Relaxed crystal structures

PbUO2(SeO3)2 (Pmc21), relaxed in r2SCANh:
{"group": "Pmc2_1", "cell": {"a": 11.944, "b": 5.939, "c": 11.461}, "sites": [["Pb", "2a", 0, 0.0046, 0], ["Pb", "2b", 0.5, 0.439, 0.1972], ["U", "4c", 0.2479, 0.5029, 0.4435], ["Se", "2a", 0, 0.3532, 0.251], ["Se", "2b", 0.5, 0.1084, 0.9302], ["Se", "4c", 0.2681, 0.1419, 0.6676], ["O", "2a", 0, 0.0924, 0.1974], ["O", "2b", 0.5, 0.2043, 0.7932], ["O", "4c", 0.1068, 0.3307, 0.3488], ["O", "4c", 0.1539, 0.3269, 0.0282], ["O", "4c", 0.1658, 0.1975, 0.5681], ["O", "4c", 0.2201, 0.2532, 0.7925], ["O", "4c", 0.3446, 0.3397, 0.3584], ["O", "4c", 0.3515, 0.3525, 0.6123], ["O", "4c", 0.3909, 0.2476, 0.9941]]}

Pb3GeO5 (P21), relaxed in r2SCANh:
{"group": "P2_1", "cell": {"a": 5.312, "b": 10.551, "c": 5.534, "beta": 93.17}, "sites": [["Pb", "2a", 0.0057, 0, 0.0189], ["Pb", "2a", 0.0182, 0.7328, 0.4953], ["Pb", "2a", 0.4749, 0.2476, 0.0539], ["Ge", "2a", 0.4735, 0.0088, 0.5546], ["O", "2a", 0.1284, 0.6913, 0.8906], ["O", "2a", 0.204, 0.5452, 0.3997], ["O", "2a", 0.329, 0.0699, 0.8098], ["O", "2a", 0.3297, 0.0901, 0.3057], ["O", "2a", 0.4248, 0.8456, 0.5347]]}

PbGaO(BO3) (Pnma), relaxed in r2SCANh:
{"group": "Pnma", "cell": {"a": 7.105, "b": 5.882, "c": 8.188}, "sites": [["Pb", "4c", 0.0717, 0.25, 0.3597], ["Ga", "4a", 0, 0, 0], ["B", "4c", 0.2754, 0.25, 0.763], ["O", "4c", 0.1732, 0.25, 0.9054], ["O", "4c", 0.4012, 0.25, 0.384], ["O", "8d", 0.1717, 0.5473, 0.1922]]}

Sr4PbO6 (R-3c), relaxed in r2SCANh:
{"group": "R-3c", "cell": {"a": 10.008, "c": 12.114}, "sites": [["Sr", "6a", 0, 0, 0.25], ["Sr", "18e", 0.3587, 0, 0.25], ["Pb", "6b", 0, 0, 0], ["O", "36f", 0.0302, 0.1906, 0.3947]]}

PbO (P4/nmm), relaxed in r2SCANh:
{"group": "P4/nmm", "origin": 2, "cell": {"a": 3.968, "c": 5.385}, "sites": [["Pb", "2c", 0.25, 0.25, 0.2201], ["O", "2a", 0.75, 0.25, 0]]}

PbAlO(BO3) (Pnma), relaxed in r2SCANh:
{"group": "Pnma", "cell": {"a": 7.039, "b": 5.729, "c": 8.006}, "sites": [["Pb", "4c", 0.0714, 0.25, 0.3621], ["Al", "4a", 0, 0, 0], ["B", "4c", 0.2705, 0.25, 0.7569], ["O", "4c", 0.163, 0.25, 0.8999], ["O", "4c", 0.4027, 0.25, 0.3881], ["O", "8d", 0.1728, 0.5436, 0.1843]]}

Pb3GeO5 (P21), relaxed in HSEsol:
{"group": "P2_1", "cell": {"a": 5.275, "b": 10.448, "c": 5.493, "beta": 93.46}, "sites": [["Pb", "2a", 0.0047, 0, 0.0198], ["Pb", "2a", 0.0173, 0.734, 0.4941], ["Pb", "2a", 0.473, 0.2487, 0.0544], ["Ge", "2a", 0.4737, 0.0092, 0.5558], ["O", "2a", 0.1302, 0.6918, 0.8892], ["O", "2a", 0.2024, 0.5456, 0.3977], ["O", "2a", 0.3302, 0.0695, 0.8131], ["O", "2a", 0.3273, 0.0916, 0.307], ["O", "2a", 0.4248, 0.845, 0.5339]]}
